Relaxed structures from a DFT study of interstitial H in ZnO (P63mc)

They can include metastable forms, forms that only their symmetry keeps from distorting, and reference structures, such as a clean host or a free molecule. Many lattices were held, and may come from another functional. Learned potentials proposed many of the starting structures, and made any amorphous part.

A supercell with the defect (1 H, 36 O and 36 Zn atoms, charge +1), relaxed in r2SCAN:
73
Lattice="1.6177 -8.4059 -5.2115 -1.6177 8.4059 -5.2115 9.7063 0 -5.2115" pbc="T T T"
O 8.096 -0.94 -13.68
Zn 9.711 -1.869 -13.039
Zn 8.119 0.91 -13.04
O 8.097 -4.687 -11.051
O 6.509 -1.895 -11.067
O 9.715 -1.866 -11.066
O 8.124 0.906 -11.069
O 6.479 3.778 -11.066
O 8.089 6.542 -11.066
O 4.852 0.934 -10.905
Zn 4.855 -1.061 -10.521
Zn 3.127 1.937 -10.518
Zn 6.581 1.929 -10.522
Zn 6.484 -3.753 -10.423
Zn 9.718 -3.724 -10.442
Zn 1.604 -0.937 -10.413
Zn 8.105 -0.948 -10.412
Zn 4.862 4.677 -10.419
Zn 8.106 4.69 -10.419
Zn 4.85 0.934 -8.646
O 3.228 -3.729 -8.455
O 6.471 -3.725 -8.453
O 9.711 -3.733 -8.467
O 4.851 -0.969 -8.496
O 0.004 1.869 -8.456
O 3.206 1.892 -8.493
O 6.499 1.885 -8.498
O 1.617 4.667 -8.452
O 8.084 -6.54 -8.363
O 1.622 -0.924 -8.443
O 8.083 -0.931 -8.442
O 4.854 4.66 -8.447
O 8.086 4.669 -8.447
Zn 1.615 -4.671 -7.825
Zn 4.85 -4.629 -7.821
Zn 8.095 -4.633 -7.826
Zn 3.227 -1.866 -7.817
Zn 6.473 -1.861 -7.813
Zn 9.705 -1.87 -7.829
Zn 1.616 0.938 -7.817
Zn 8.088 0.932 -7.819
Zn -0.006 3.735 -7.826
Zn 3.233 3.746 -7.814
Zn 6.474 3.737 -7.816
Zn 1.583 6.526 -7.827
Zn 4.886 6.524 -7.828
Zn 6.468 -7.469 -7.734
H 4.853 0.948 -6.565
O 3.202 -7.489 -5.856
O 1.62 -4.674 -5.851
O 4.849 -4.62 -5.85
O -0.009 3.727 -5.851
O 1.581 6.518 -5.856
O 3.242 -1.852 -5.841
O 6.46 -1.856 -5.837
O 1.636 0.945 -5.84
O 8.074 0.935 -5.842
O 3.236 3.735 -5.835
O 4.853 0.941 -5.599
Zn 1.606 -6.533 -5.216
Zn 3.211 -3.723 -5.213
Zn 1.612 -0.928 -5.227
Zn 8.096 -0.939 -5.229
Zn 0.006 1.869 -5.216
Zn 1.596 4.66 -5.216
Zn 4.851 -1.042 -5.11
Zn 3.138 1.933 -5.107
Zn 6.574 1.923 -5.105
O 1.61 -0.933 -3.256
O 4.853 -0.927 -3.155
O -0.009 1.87 -3.244
O 3.237 1.872 -3.153
Zn 1.585 0.917 -2.615

A supercell with the defect (1 H, 36 O and 36 Zn atoms, charge +1), relaxed in HSE06:
73
Lattice="1.6177 -8.4059 -5.2115 -1.6177 8.4059 -5.2115 9.7063 0 -5.2115" pbc="T T T"
O 8.094 -0.94 -13.676
Zn 9.711 -1.869 -13.039
Zn 8.12 0.911 -13.039
O 8.095 -4.686 -11.05
O 6.505 -1.894 -11.066
O 9.712 -1.865 -11.064
O 8.123 0.909 -11.067
O 6.478 3.777 -11.065
O 8.087 6.545 -11.064
O 4.854 0.936 -10.909
Zn 4.854 -1.057 -10.521
Zn 3.132 1.935 -10.518
Zn 6.58 1.93 -10.522
Zn 6.482 -3.752 -10.424
Zn 9.716 -3.723 -10.441
Zn 1.604 -0.935 -10.416
Zn 8.102 -0.946 -10.414
Zn 4.86 4.676 -10.42
Zn 8.104 4.692 -10.421
Zn 4.853 0.934 -8.653
O 3.228 -3.729 -8.454
O 6.471 -3.725 -8.452
O 9.711 -3.732 -8.465
O 4.85 -0.966 -8.497
O 0.006 1.868 -8.455
O 3.21 1.889 -8.494
O 6.499 1.884 -8.498
O 1.618 4.665 -8.451
O 8.087 -6.538 -8.364
O 1.622 -0.925 -8.443
O 8.082 -0.93 -8.441
O 4.853 4.658 -8.446
O 8.086 4.67 -8.447
Zn 1.615 -4.67 -7.827
Zn 4.85 -4.629 -7.823
Zn 8.094 -4.632 -7.825
Zn 3.227 -1.865 -7.819
Zn 6.472 -1.861 -7.815
Zn 9.704 -1.87 -7.828
Zn 1.618 0.936 -7.818
Zn 8.09 0.932 -7.819
Zn -0.006 3.734 -7.827
Zn 3.233 3.743 -7.815
Zn 6.474 3.737 -7.819
Zn 1.582 6.523 -7.827
Zn 4.884 6.521 -7.827
Zn 6.471 -7.471 -7.743
H 4.855 0.945 -6.555
O 3.204 -7.486 -5.855
O 4.848 -4.622 -5.85
O 1.583 6.519 -5.855
O 1.617 -4.673 -5.85
O 3.241 -1.853 -5.839
O 6.459 -1.856 -5.836
O 1.637 0.944 -5.839
O 8.074 0.938 -5.84
O -0.009 3.728 -5.849
O 3.234 3.733 -5.833
O 4.854 0.939 -5.596
Zn 1.608 -6.533 -5.217
Zn 3.21 -3.726 -5.214
Zn 1.611 -0.929 -5.226
Zn 8.093 -0.936 -5.227
Zn 0.007 1.869 -5.217
Zn 1.596 4.661 -5.217
Zn 4.85 -1.044 -5.112
Zn 3.14 1.931 -5.108
Zn 6.573 1.924 -5.106
O 1.61 -0.933 -3.253
O 4.852 -0.93 -3.156
O -0.007 1.87 -3.243
O 3.239 1.872 -3.154
Zn 1.588 0.918 -2.615

A supercell with the defect (1 H, 36 O and 36 Zn atoms, charge +1), relaxed in PBEsol:
73
Lattice="1.6177 -8.4059 -5.2115 -1.6177 8.4059 -5.2115 9.7063 0 -5.2115" pbc="T T T"
O 8.095 -0.939 -13.677
Zn 9.71 -1.87 -13.037
Zn 8.118 0.912 -13.039
O 8.096 -4.685 -11.052
O 6.508 -1.894 -11.067
O 9.713 -1.866 -11.064
O 8.125 0.907 -11.068
O 6.479 3.779 -11.065
O 8.088 6.545 -11.065
O 4.854 0.935 -10.913
Zn 4.855 -1.058 -10.52
Zn 3.13 1.936 -10.517
Zn 6.582 1.93 -10.521
Zn 6.483 -3.753 -10.422
Zn 9.716 -3.724 -10.438
Zn 1.605 -0.935 -10.413
Zn 8.104 -0.947 -10.412
Zn 4.86 4.678 -10.418
Zn 8.106 4.692 -10.419
Zn 4.852 0.935 -8.647
O 3.227 -3.729 -8.454
O 6.47 -3.725 -8.453
O 9.711 -3.732 -8.465
O 4.851 -0.969 -8.495
O 0.005 1.869 -8.455
O 3.205 1.891 -8.492
O 6.501 1.886 -8.496
O 1.616 4.665 -8.452
O 8.085 -6.538 -8.366
O 1.621 -0.926 -8.443
O 8.083 -0.931 -8.442
O 4.853 4.659 -8.446
O 8.086 4.67 -8.448
Zn 1.614 -4.67 -7.825
Zn 4.849 -4.63 -7.822
Zn 8.093 -4.632 -7.825
Zn 3.227 -1.866 -7.817
Zn 6.474 -1.861 -7.813
Zn 9.706 -1.87 -7.826
Zn 1.616 0.935 -7.817
Zn 8.09 0.931 -7.818
Zn -0.006 3.734 -7.825
Zn 3.233 3.745 -7.813
Zn 6.474 3.739 -7.817
Zn 1.583 6.523 -7.827
Zn 4.884 6.523 -7.827
Zn 6.469 -7.47 -7.74
H 4.854 0.941 -6.578
O 3.202 -7.487 -5.855
O 1.618 -4.672 -5.851
O 4.849 -4.62 -5.851
O -0.009 3.728 -5.851
O 1.582 6.518 -5.855
O 3.241 -1.853 -5.841
O 6.462 -1.856 -5.838
O 1.635 0.942 -5.842
O 8.075 0.936 -5.843
O 3.235 3.734 -5.835
O 4.854 0.939 -5.597
Zn 1.606 -6.531 -5.215
Zn 3.211 -3.725 -5.212
Zn 1.611 -0.93 -5.224
Zn 8.095 -0.936 -5.226
Zn 0.008 1.87 -5.215
Zn 1.597 4.66 -5.215
Zn 4.851 -1.042 -5.112
Zn 3.14 1.93 -5.109
Zn 6.572 1.923 -5.107
O 1.61 -0.933 -3.254
O 4.852 -0.93 -3.157
O -0.008 1.871 -3.244
O 3.237 1.871 -3.156
Zn 1.587 0.919 -2.614

A supercell with the defect (1 H, 36 O and 36 Zn atoms, charge +1), relaxed in RPBE:
73
Lattice="1.6177 -8.4059 -5.2115 -1.6177 8.4059 -5.2115 9.7063 0 -5.2115" pbc="T T T"
O 8.095 -0.939 -13.679
Zn 9.709 -1.87 -13.039
Zn 8.116 0.913 -13.042
O 8.093 -4.687 -11.051
O 6.509 -1.892 -11.068
O 9.711 -1.868 -11.066
O 8.124 0.904 -11.068
O 6.478 3.781 -11.065
O 8.091 6.543 -11.066
O 4.853 0.936 -10.902
Zn 4.855 -1.059 -10.512
Zn 3.128 1.94 -10.51
Zn 6.584 1.932 -10.513
Zn 6.484 -3.75 -10.421
Zn 9.715 -3.727 -10.443
Zn 1.606 -0.935 -10.412
Zn 8.104 -0.948 -10.409
Zn 4.861 4.68 -10.417
Zn 8.108 4.691 -10.419
Zn 4.851 0.934 -8.632
O 3.226 -3.729 -8.456
O 6.471 -3.724 -8.451
O 9.711 -3.734 -8.469
O 4.85 -0.972 -8.481
O 0.004 1.869 -8.456
O 3.204 1.893 -8.478
O 6.502 1.886 -8.482
O 1.618 4.665 -8.452
O 8.079 -6.542 -8.367
O 1.621 -0.926 -8.442
O 8.085 -0.932 -8.439
O 4.851 4.661 -8.446
O 8.085 4.668 -8.447
Zn 1.614 -4.672 -7.828
Zn 4.849 -4.631 -7.825
Zn 8.094 -4.635 -7.828
Zn 3.224 -1.868 -7.814
Zn 6.476 -1.861 -7.808
Zn 9.708 -1.873 -7.828
Zn 1.614 0.934 -7.815
Zn 8.093 0.93 -7.816
Zn -0.005 3.734 -7.828
Zn 3.234 3.748 -7.809
Zn 6.471 3.741 -7.814
Zn 1.586 6.525 -7.83
Zn 4.881 6.527 -7.831
Zn 6.469 -7.469 -7.722
H 4.853 0.944 -6.607
O 3.203 -7.488 -5.855
O 1.618 -4.675 -5.852
O 4.85 -4.617 -5.851
O -0.009 3.725 -5.852
O 1.581 6.519 -5.856
O 3.239 -1.851 -5.84
O 6.462 -1.852 -5.835
O 1.638 0.941 -5.841
O 8.073 0.934 -5.842
O 3.238 3.737 -5.833
O 4.852 0.94 -5.636
Zn 1.605 -6.534 -5.217
Zn 3.209 -3.723 -5.213
Zn 1.608 -0.931 -5.226
Zn 8.099 -0.938 -5.228
Zn 0.009 1.867 -5.217
Zn 1.597 4.659 -5.217
Zn 4.85 -1.034 -5.118
Zn 3.146 1.929 -5.114
Zn 6.565 1.918 -5.112
O 1.611 -0.933 -3.255
O 4.851 -0.921 -3.159
O -0.007 1.869 -3.245
O 3.243 1.87 -3.157
Zn 1.591 0.919 -2.617
